Relaxed structures: I41/a BaWO4(001) on Cmcm BaZnOS(010)

3 cells of BaWO4(001) on 4 of BaZnOS(010), with [110] along [100]; the film is strained by +2.4% and −0.9% in the plane and −0.9% along its normal. The learned potential PET-MAD placed the film on the substrate, for up to three pairs of terminations. DFT then relaxed up to 6 Å on each side of the interface, with the rest of the substrate held and the rest of the film rigid, and the same atoms of each slab alone.

The interface (42 Ba, 96 O, 24 S, 18 W and 24 Zn atoms), relaxed in r2SCAN+rVV10:
204
Lattice="-7.8639 0 0 -3.932 -12.1887 0 0 0 50.4" pbc="T T F"
S -9.831 -10.664 6.783
S -5.899 -10.664 6.783
S -5.899 -4.57 6.783
S -1.967 -4.57 6.783
Zn -7.866 -10.667 7.951
Zn -3.934 -10.667 7.951
Ba -9.828 -7.621 7.951
Ba -5.896 -7.621 7.951
Zn -7.866 -4.573 7.951
Zn -3.934 -4.573 7.951
Ba -5.896 -1.527 7.951
Ba -1.965 -1.527 7.951
O -7.868 -9.116 9.245
O -3.936 -9.116 9.245
O -7.867 -6.131 9.234
O -3.935 -6.131 9.234
O -7.868 -3.021 9.245
O -3.936 -3.021 9.245
O -7.867 -0.036 9.234
O -3.935 -0.036 9.234
Zn -7.864 -7.619 10.533
Zn -3.932 -7.619 10.533
Zn -7.864 -1.524 10.533
Zn -3.932 -1.524 10.533
Ba -9.826 -10.663 10.589
Ba -5.894 -10.663 10.589
Ba -5.894 -4.569 10.589
Ba -1.962 -4.569 10.589
S -9.83 -7.618 11.728
S -5.898 -7.618 11.728
S -5.898 -1.524 11.728
S -1.966 -1.524 11.728
S -7.864 -10.665 13.181
S -3.932 -10.665 13.181
S -7.864 -4.571 13.181
S -3.932 -4.571 13.181
Ba -7.864 -7.618 14.292
Ba -3.932 -7.618 14.292
Ba -7.864 -1.524 14.292
Ba -3.932 -1.524 14.292
Zn -9.83 -10.665 14.4
Zn -5.898 -10.665 14.4
Zn -5.898 -4.571 14.4
Zn -1.966 -4.571 14.4
O -9.83 -9.142 15.664
O -5.898 -9.142 15.664
O -5.898 -6.094 15.664
O -1.966 -6.094 15.664
O -5.898 -3.047 15.664
O -1.966 -3.047 15.664
O -5.898 0 15.664
O -1.966 0 15.664
Zn -9.83 -7.618 16.928
Zn -5.898 -7.618 16.928
Zn -5.898 -1.524 16.928
Zn -1.966 -1.524 16.928
Ba -7.864 -10.665 17.035
Ba -3.932 -10.665 17.035
Ba -7.864 -4.571 17.035
Ba -3.932 -4.571 17.035
S -7.864 -7.618 18.147
S -3.932 -7.618 18.147
S -7.864 -1.524 18.147
S -3.932 -1.524 18.147
S -5.898 -4.572 19.479
S -1.966 -4.571 19.581
S -9.824 -10.718 19.677
S -5.905 -10.614 19.678
Ba -9.816 -7.668 20.67
Zn -7.8 -4.577 20.706
Zn -3.995 -4.567 20.705
Ba -1.979 -1.476 20.671
Ba -5.89 -7.618 20.771
Ba -5.905 -1.526 20.771
Zn -7.864 -10.666 20.948
Zn -3.933 -10.666 20.921
O -7.809 -6.092 21.982
O -3.962 -6.09 21.964
O -7.832 -3.053 21.965
O -3.987 -3.052 21.982
O -7.733 -12.168 22.226
O -4.085 -12.162 22.203
O -7.996 -9.166 22.227
O -3.778 -9.168 22.2
Ba -1.966 -4.572 23.038
Zn -3.85 -7.544 23.339
Zn -7.944 -1.599 23.34
Zn -7.9 -7.547 23.372
Zn -3.896 -1.598 23.372
Ba -5.897 -4.572 23.463
Ba -5.888 -10.837 23.641
Ba -9.846 -10.497 23.639
S -5.854 -7.602 24.402
S -5.941 -1.543 24.405
S -9.819 -7.176 24.594
S -1.976 -1.967 24.593
O -7.291 -4.787 26.03
O -4.495 -4.354 26.028
O -4.779 -11.705 26.073
O -10.934 -9.629 26.077
O -8.114 -9.068 26.321
O -3.668 -0.062 26.316
W -9.692 -8.887 27.123
W -5.893 -4.568 27.112
Ba -1.961 -4.568 27.058
W -2.091 -0.25 27.12
Ba -5.694 -8.685 27.235
Ba -6.088 -0.448 27.235
O -10.191 -7.299 27.845
O -1.596 -1.838 27.844
O -5.585 -6.031 28.1
O -6.198 -3.104 28.098
O -6.106 -11.208 28.416
O -9.605 -10.116 28.42
O -7.467 -8.037 29.245
O -8.289 -5.168 29.219
O -3.494 -3.967 29.22
O -4.316 -1.098 29.245
O -11.408 -12.168 29.341
O -4.306 -9.156 29.341
W -3.923 -10.661 30.237
W -7.854 -6.596 30.22
Ba -3.88 -6.607 30.207
Ba -7.896 -2.528 30.207
W -3.924 -2.537 30.22
Ba -7.853 -10.662 30.302
O -5.311 -11.046 31.265
O -10.394 -10.273 31.258
O -9.243 -6.983 31.265
O -6.462 -6.21 31.258
O -5.311 -2.92 31.265
O -2.53 -2.147 31.258
O -7.28 -9.017 32.352
O -4.498 -8.242 32.356
O -3.348 -4.955 32.352
O -8.43 -4.179 32.356
O -7.28 -0.892 32.352
O -4.498 -0.116 32.356
Ba -9.821 -8.63 33.358
W -5.89 -8.63 33.391
Ba -5.889 -4.567 33.358
W -1.958 -4.567 33.391
W -5.89 -0.504 33.391
Ba -1.957 -0.504 33.358
O -10.223 -11.245 34.367
O -5.497 -10.078 34.372
O -6.291 -7.182 34.367
O -9.429 -6.015 34.372
O -2.359 -3.119 34.367
O -5.497 -1.952 34.372
O -7.462 -12.11 35.465
O -8.254 -9.214 35.468
O -3.53 -8.047 35.465
O -4.322 -5.151 35.468
O -7.462 -3.984 35.465
O -0.39 -1.088 35.468
W -7.854 -10.662 36.445
W -3.922 -6.599 36.445
W -7.854 -2.536 36.445
Ba -3.922 -10.662 36.48
Ba -7.854 -6.599 36.48
Ba -3.922 -2.537 36.48
O -9.243 -11.046 37.487
O -6.462 -10.273 37.48
O -5.311 -6.983 37.487
O -2.53 -6.21 37.48
O -1.379 -2.92 37.487
O -6.462 -2.147 37.48
O -3.348 -9.017 38.575
O -8.43 -8.242 38.578
O -7.28 -4.955 38.575
O -4.498 -4.179 38.578
O -3.348 -0.892 38.575
O -0.566 -0.116 38.578
W -9.822 -8.632 39.612
Ba -5.889 -8.632 39.583
W -5.89 -4.569 39.612
Ba -1.957 -4.569 39.583
Ba -5.889 -0.506 39.583
W -1.958 -0.506 39.612
O -6.287 -11.235 40.571
O -9.44 -10.094 40.573
O -2.355 -7.172 40.571
O -5.508 -6.031 40.573
O -6.287 -3.11 40.571
O -1.576 -1.968 40.573
O -11.475 -12.182 41.668
O -4.259 -9.151 41.685
O -7.543 -8.119 41.668
O -8.191 -5.088 41.685
O -3.611 -4.056 41.668
O -4.259 -1.026 41.685
W -3.932 -10.671 42.606
W -7.864 -6.608 42.606
W -3.932 -2.545 42.606
Ba -7.864 -10.665 42.689
Ba -3.932 -6.602 42.689
Ba -7.864 -2.539 42.689
O -5.352 -10.946 43.619
O -10.374 -10.404 43.617
O -9.284 -6.883 43.619
O -6.442 -6.341 43.617
O -5.352 -2.82 43.619
O -2.511 -2.279 43.617

The strained slab of I41/a BaWO4(001) alone (18 Ba, 72 O and 18 W atoms), relaxed in r2SCAN+rVV10:
108
Lattice="-7.8639 0 0 -3.932 -12.1887 0 0 0 30.72" pbc="T T F"
O -3.371 -8.911 6.675
O -8.412 -8.371 6.675
O -7.304 -4.845 6.675
O -4.481 -4.304 6.675
O -3.372 -0.782 6.676
O -0.549 -0.243 6.675
Ba -5.891 -8.632 7.597
Ba -1.961 -4.568 7.597
Ba -5.892 -0.506 7.597
W -9.824 -8.636 7.699
W -5.893 -4.571 7.698
W -1.961 -0.509 7.699
O -6.211 -11.178 8.625
O -9.508 -10.149 8.635
O -10.143 -7.115 8.623
O -5.575 -6.086 8.633
O -6.211 -3.052 8.625
O -1.644 -2.023 8.634
O -11.406 -12.125 9.7
O -4.308 -9.2 9.699
O -7.474 -8.062 9.699
O -8.24 -5.138 9.698
O -3.542 -3.999 9.7
O -4.308 -1.074 9.698
Ba -7.851 -10.662 10.707
W -3.92 -10.661 10.664
W -7.852 -6.598 10.664
Ba -3.92 -6.599 10.707
Ba -7.852 -2.536 10.707
W -3.92 -2.535 10.664
O -5.308 -11.045 11.706
O -10.391 -10.272 11.699
O -9.24 -6.982 11.706
O -6.459 -6.209 11.699
O -5.308 -2.919 11.706
O -2.527 -2.147 11.699
O -7.277 -9.017 12.793
O -4.495 -8.241 12.796
O -3.345 -4.954 12.793
O -8.427 -4.178 12.796
O -7.277 -0.891 12.793
O -4.495 -0.115 12.796
Ba -9.818 -8.629 13.799
W -5.887 -8.629 13.832
Ba -5.886 -4.566 13.799
W -1.955 -4.566 13.832
W -5.887 -0.504 13.832
Ba -1.954 -0.504 13.799
O -10.22 -11.244 14.808
O -5.494 -10.077 14.813
O -6.288 -7.181 14.808
O -9.426 -6.014 14.813
O -2.356 -3.118 14.808
O -5.494 -1.951 14.813
O -7.459 -12.109 15.906
O -8.251 -9.213 15.909
O -3.527 -8.046 15.906
O -4.319 -5.15 15.909
O -7.459 -3.984 15.906
O -0.387 -1.087 15.909
W -7.851 -10.661 16.886
Ba -3.92 -10.662 16.921
Ba -7.851 -6.599 16.921
W -3.919 -6.598 16.886
W -7.851 -2.535 16.886
Ba -3.919 -2.536 16.921
O -9.24 -11.045 17.928
O -6.459 -10.272 17.921
O -5.308 -6.982 17.928
O -2.527 -6.209 17.921
O -1.376 -2.919 17.928
O -6.459 -2.147 17.921
O -3.345 -9.017 19.016
O -8.427 -8.241 19.019
O -7.277 -4.954 19.016
O -4.495 -4.178 19.019
O -3.345 -0.891 19.016
O -0.563 -0.115 19.019
Ba -5.886 -8.631 20.024
Ba -1.954 -4.568 20.024
Ba -5.886 -0.505 20.024
W -9.819 -8.631 20.053
W -5.887 -4.568 20.053
W -1.955 -0.505 20.053
O -6.284 -11.234 21.011
O -9.437 -10.093 21.014
O -2.352 -7.171 21.011
O -5.505 -6.03 21.014
O -6.284 -3.109 21.011
O -1.573 -1.967 21.014
O -11.472 -12.181 22.109
O -4.256 -9.15 22.126
O -7.54 -8.118 22.109
O -8.188 -5.088 22.126
O -3.608 -4.055 22.109
O -4.256 -1.025 22.126
W -3.929 -10.67 23.047
W -7.861 -6.607 23.047
W -3.929 -2.544 23.047
Ba -7.861 -10.664 23.13
Ba -3.929 -6.601 23.13
Ba -7.861 -2.538 23.13
O -5.349 -10.945 24.059
O -10.371 -10.403 24.058
O -9.281 -6.882 24.059
O -6.439 -6.341 24.058
O -5.349 -2.82 24.059
O -2.508 -2.278 24.058
